Relaxed structures from a DFT study of the etch step SF6(g) → 3 F (each on 1 W) + SF3 (near the surface, with no covalent bond to it), where the SF3 is held as a cation (SF6 breaking its S-F bond) on bare W(110)

They can include metastable forms and reference structures, such as a clean host or a free molecule. Learned potentials proposed many of the starting structures, and made any amorphous part.

A slab (F6SW64), relaxed in r2SCAN+rVV10 with the first 32 atoms held:
71
Lattice="10.9511 0 0 -3.6504 10.3248 0 0 0 27.5" pbc="T T F"
W 0.913 1.291 6
W 3.65 1.291 6
W 6.388 1.291 6
W 9.126 1.291 6
W 0 3.872 6
W 2.738 3.872 6
W 5.475 3.872 6
W 8.213 3.872 6
W -0.913 6.453 6
W 1.825 6.453 6
W 4.563 6.453 6
W 7.301 6.453 6
W -1.825 9.034 6
W 0.913 9.034 6
W 3.65 9.034 6
W 6.388 9.034 6
W 0 0 8.235
W 2.738 0 8.235
W 5.476 0 8.235
W 8.213 0 8.235
W -0.913 2.581 8.235
W 1.825 2.581 8.235
W 4.563 2.581 8.235
W 7.301 2.581 8.235
W -1.825 5.162 8.235
W 0.913 5.162 8.235
W 3.65 5.162 8.235
W 6.388 5.162 8.235
W -2.738 7.744 8.235
W 0 7.744 8.235
W 2.738 7.744 8.235
W 5.475 7.744 8.235
W 0.913 1.29 10.479
W 3.65 1.291 10.479
W 6.388 1.291 10.479
W 9.126 1.291 10.479
W 0 3.872 10.479
W 2.738 3.872 10.48
W 5.476 3.871 10.478
W 8.214 3.872 10.479
W -0.913 6.453 10.479
W 1.825 6.453 10.478
W 4.563 6.453 10.477
W 7.301 6.453 10.478
W -1.825 9.034 10.479
W 0.912 9.034 10.479
W 3.65 9.034 10.477
W 6.388 9.034 10.48
W 0.001 0.001 12.643
W 2.738 0 12.642
W 5.475 0 12.641
W 8.213 0 12.64
W -0.912 2.581 12.642
W 1.824 2.58 12.642
W 4.563 2.581 12.642
W 7.301 2.581 12.641
W -1.825 5.162 12.642
W 0.912 5.162 12.642
W 3.65 5.162 12.638
W 6.389 5.162 12.64
W -2.737 7.743 12.642
W 0 7.744 12.642
W 2.737 7.744 12.639
W 5.476 7.744 12.639
F 4.481 6.62 15.879
F 5.577 5.39 17.379
F 3.352 5.45 17.403
S 4.495 6.531 17.458
F 5.639 7.611 17.505
F 3.414 7.672 17.529
F 4.51 6.441 19.027

A slab (F6SW64), relaxed in r2SCAN+rVV10 with the first 32 atoms held:
71
Lattice="10.9511 0 0 -3.6504 10.3248 0 0 0 27.5" pbc="T T F"
W 0.913 1.291 6
W 3.65 1.291 6
W 6.388 1.291 6
W 9.126 1.291 6
W 0 3.872 6
W 2.738 3.872 6
W 5.475 3.872 6
W 8.213 3.872 6
W -0.913 6.453 6
W 1.825 6.453 6
W 4.563 6.453 6
W 7.301 6.453 6
W -1.825 9.034 6
W 0.913 9.034 6
W 3.65 9.034 6
W 6.388 9.034 6
W 0 0 8.235
W 2.738 0 8.235
W 5.476 0 8.235
W 8.213 0 8.235
W -0.913 2.581 8.235
W 1.825 2.581 8.235
W 4.563 2.581 8.235
W 7.301 2.581 8.235
W -1.825 5.162 8.235
W 0.913 5.162 8.235
W 3.65 5.162 8.235
W 6.388 5.162 8.235
W -2.738 7.744 8.235
W 0 7.744 8.235
W 2.738 7.744 8.235
W 5.475 7.744 8.235
W 0.912 1.291 10.479
W 3.65 1.291 10.478
W 6.388 1.29 10.479
W 9.126 1.291 10.48
W 0.001 3.873 10.48
W 2.738 3.871 10.478
W 5.476 3.871 10.478
W 8.213 3.872 10.479
W -0.913 6.453 10.478
W 1.825 6.453 10.478
W 4.563 6.453 10.478
W 7.301 6.453 10.478
W -1.826 9.035 10.478
W 0.912 9.035 10.478
W 3.65 9.033 10.48
W 6.388 9.034 10.479
W -0.001 0 12.642
W 2.737 0 12.641
W 5.475 0.001 12.641
W 8.214 0.001 12.643
W -0.913 2.581 12.643
W 1.825 2.58 12.64
W 4.563 2.581 12.642
W 7.3 2.582 12.642
W 0.913 5.164 12.641
W 3.654 5.16 12.635
W 6.388 5.162 12.643
W 9.125 5.163 12.642
W -2.738 7.744 12.642
W -0.003 7.745 12.636
W 2.737 7.743 12.642
W 5.477 7.744 12.64
F 1.304 5.504 15.922
F 2.518 7.384 15.884
F 3.324 5.552 16.859
S 2.009 6.403 17.016
F 0.693 7.256 17.154
F 1.503 5.427 18.14
F 2.71 7.298 18.102

A slab (F6SW64), relaxed in r2SCAN+rVV10 with the first 32 atoms held:
71
Lattice="10.9511 0 0 -3.6504 10.3248 0 0 0 27.5" pbc="T T F"
W 0.913 1.291 6
W 3.65 1.291 6
W 6.388 1.291 6
W 9.126 1.291 6
W 0 3.872 6
W 2.738 3.872 6
W 5.475 3.872 6
W 8.213 3.872 6
W -0.913 6.453 6
W 1.825 6.453 6
W 4.563 6.453 6
W 7.301 6.453 6
W -1.825 9.034 6
W 0.913 9.034 6
W 3.65 9.034 6
W 6.388 9.034 6
W 0 0 8.235
W 2.738 0 8.235
W 5.476 0 8.235
W 8.213 0 8.235
W -0.913 2.581 8.235
W 1.825 2.581 8.235
W 4.563 2.581 8.235
W 7.301 2.581 8.235
W -1.825 5.162 8.235
W 0.913 5.162 8.235
W 3.65 5.162 8.235
W 6.388 5.162 8.235
W -2.738 7.744 8.235
W 0 7.744 8.235
W 2.738 7.744 8.235
W 5.475 7.744 8.235
W 0.912 1.29 10.48
W 3.65 1.29 10.48
W 6.388 1.291 10.478
W 9.126 1.291 10.478
W 0 3.872 10.479
W 2.738 3.873 10.48
W 5.476 3.872 10.479
W 8.214 3.872 10.478
W -0.912 6.453 10.478
W 1.825 6.453 10.479
W 4.563 6.454 10.479
W 7.301 6.453 10.477
W -1.825 9.034 10.479
W 0.913 9.034 10.479
W 3.65 9.034 10.478
W 6.387 9.034 10.479
W 0.002 0.003 12.639
W 2.739 0.002 12.642
W 5.477 0 12.642
W 8.212 0.004 12.638
W -0.912 2.583 12.642
W 1.826 2.582 12.643
W 4.563 2.581 12.643
W 7.3 2.581 12.642
W -1.826 5.162 12.641
W 0.912 5.163 12.642
W 3.649 5.16 12.641
W 6.389 5.158 12.636
W -2.735 7.744 12.639
W 0.002 7.744 12.642
W 2.736 7.743 12.641
W 5.475 7.744 12.641
F 5.533 7.62 15.746
F 7.74 7.831 16.02
F 6.422 9.62 16.186
S 6.471 8.208 16.883
F 6.518 6.792 17.565
F 5.2 8.58 17.729
F 7.403 8.789 18.006
